Relaxed structures: Fm-3m Ag(111) on P21 HfZrO4(102) [ferroelectric hafnia (210)]

8 cells of Ag(111) on 1 of HfZrO4(102), with [1-21] along [010]; the film is strained by +1.2% and −1.6% in the plane and +0.3% along its normal. The learned potential PET-MAD placed the film on the substrate, for up to three pairs of terminations. DFT then relaxed up to 6 Å on each side of the interface, with the rest of the substrate held and the rest of the film rigid, and the same atoms of each slab alone.

The interface (Ag40Hf16O64Zr16), relaxed in r2SCAN+rVV10:
136
Lattice="5.0603 0 0 0 11.3636 0 0 0 43.2" pbc="T T F"
O 3.863 0.816 6.843
O 4.167 6.34 6.819
Hf 4.895 10.657 7.51
Zr 2.976 5.015 7.633
O 3.683 9.043 7.609
O 4.101 3.392 7.809
O 1.099 8.945 7.783
O 1.585 3.357 7.892
O 1.571 0.053 8.207
Hf 2.758 1.746 8.243
Zr 4.928 7.431 8.34
O 1.618 6.195 8.546
Zr 2.411 9.535 9.225
O 4.12 10.899 9.312
O 4.08 5.517 9.357
Hf 0.184 3.65 9.502
O 3.896 2.052 9.924
O 1.351 1.99 10.137
O 3.73 8.04 10.054
O 1.188 7.996 10.252
O 1.826 4.446 10.549
Hf 2.453 6.366 10.575
Zr 0.037 0.485 10.897
O 1.762 10.671 10.864
O 4.407 3.862 11.566
Zr 2.586 2.762 11.654
Hf 5.035 8.244 11.92
O 4.311 10.126 11.93
O 3.782 6.528 12.226
O 3.784 1.19 12.43
O 1.254 6.458 12.38
O 1.252 1.119 12.585
O 1.805 8.882 12.858
Hf 2.516 10.784 12.882
O 1.832 3.837 13.196
Zr 5.04 4.938 13.171
O 4.362 8.28 13.941
Zr 2.51 7.18 13.966
Hf 5.046 1.334 14.256
O 4.335 3.236 14.279
O 3.782 10.998 14.552
O 1.254 10.928 14.707
O 3.784 5.66 14.757
O 1.252 5.589 14.912
O 1.805 1.988 15.185
Hf 2.516 3.89 15.208
O 1.832 8.307 15.523
Zr 5.04 9.408 15.498
Zr 2.51 0.286 16.293
O 4.362 1.387 16.268
Hf 5.046 5.804 16.583
O 4.335 7.706 16.606
O 3.782 4.105 16.879
O 1.254 4.034 17.034
O 3.784 10.13 17.084
O 1.252 10.059 17.239
O 1.805 6.458 17.512
Hf 2.516 8.36 17.535
O 1.832 1.414 17.85
Zr 5.04 2.514 17.825
Zr 2.51 4.756 18.62
O 4.362 5.857 18.594
O 4.335 0.813 18.933
Hf 5.046 10.274 18.909
O 3.782 8.575 19.206
O 3.784 3.236 19.411
O 1.254 8.504 19.36
O 1.254 3.16 19.598
Hf 2.51 1.453 19.873
O 1.784 10.93 19.859
Zr 0.031 6.944 20.137
O 1.861 5.831 20.215
Zr 2.549 9.223 20.92
O 4.302 10.374 20.929
Hf 5.003 3.342 21.236
O 4.343 5.248 21.247
O 3.73 1.709 21.538
O 1.209 1.625 21.724
O 3.851 7.703 21.662
O 1.332 7.627 21.856
Hf 2.657 5.999 22.271
O 1.574 4.15 22.43
O 1.619 10.163 22.516
Zr 4.981 0.127 22.558
O 4.199 3.476 23.269
Zr 2.43 2.263 23.384
Hf 0.173 7.919 23.503
O 4.112 9.638 23.593
O 4.058 6.302 23.858
O 3.662 0.749 23.969
O 1.51 6.279 23.978
O 1.183 0.673 24.201
Zr 0.368 4.692 24.294
Hf 2.429 10.433 24.39
O 1.741 3.335 24.95
O 1.347 8.819 24.897
Ag 0.993 1.202 26.864
Ag 1.024 6.886 26.949
Ag 3.552 2.678 26.967
Ag 3.581 5.513 26.956
Ag 3.527 8.355 27.013
Ag 0.973 4.072 27.125
Ag 0.955 9.754 27.07
Ag 3.511 11.191 27.084
Ag 4.435 1.267 29.329
Ag 1.894 2.634 29.345
Ag 4.422 6.932 29.335
Ag 4.391 4.081 29.375
Ag 1.897 5.513 29.351
Ag 1.878 8.329 29.36
Ag 4.4 9.758 29.386
Ag 1.853 11.191 29.357
Ag 2.756 1.241 31.709
Ag 0.225 2.661 31.709
Ag 2.756 4.082 31.709
Ag 0.225 5.502 31.709
Ag 2.756 6.923 31.709
Ag 0.225 8.343 31.709
Ag 2.756 9.764 31.709
Ag 0.225 11.184 31.709
Ag 1.096 1.24 34.056
Ag 3.626 2.66 34.056
Ag 1.096 4.081 34.056
Ag 3.626 5.501 34.056
Ag 1.096 6.922 34.056
Ag 3.626 8.342 34.056
Ag 1.096 9.763 34.056
Ag 3.626 11.183 34.056
Ag 4.495 1.241 36.424
Ag 1.965 2.661 36.424
Ag 4.495 4.082 36.424
Ag 1.965 5.502 36.424
Ag 4.495 6.923 36.424
Ag 1.965 8.343 36.424
Ag 4.495 9.764 36.424
Ag 1.965 11.184 36.424

The strained slab of Fm-3m Ag(111) alone (Ag40), relaxed in r2SCAN+rVV10:
40
Lattice="5.0603 0 0 0 11.3636 0 0 0 23.04" pbc="T T F"
Ag 1.026 1.263 6.805
Ag 3.556 2.683 6.805
Ag 1.026 4.104 6.805
Ag 3.556 5.524 6.805
Ag 1.026 6.945 6.805
Ag 3.556 8.365 6.805
Ag 1.026 9.786 6.805
Ag 3.556 11.206 6.805
Ag 4.425 1.263 9.172
Ag 1.895 2.683 9.172
Ag 4.425 4.104 9.172
Ag 1.895 5.524 9.172
Ag 4.425 6.944 9.172
Ag 1.895 8.365 9.172
Ag 4.425 9.785 9.172
Ag 1.895 11.206 9.172
Ag 2.765 1.262 11.519
Ag 0.235 2.683 11.519
Ag 2.765 4.103 11.519
Ag 0.235 5.524 11.519
Ag 2.765 6.944 11.519
Ag 0.235 8.365 11.519
Ag 2.765 9.785 11.519
Ag 0.235 11.206 11.519
Ag 1.105 1.261 13.867
Ag 3.635 2.682 13.867
Ag 1.105 4.102 13.867
Ag 3.635 5.523 13.867
Ag 1.105 6.943 13.867
Ag 3.635 8.364 13.867
Ag 1.105 9.784 13.867
Ag 3.635 11.205 13.867
Ag 4.505 1.262 16.235
Ag 1.974 2.683 16.235
Ag 4.505 4.103 16.235
Ag 1.974 5.524 16.235
Ag 4.505 6.944 16.235
Ag 1.974 8.365 16.235
Ag 4.505 9.785 16.235
Ag 1.974 11.206 16.235
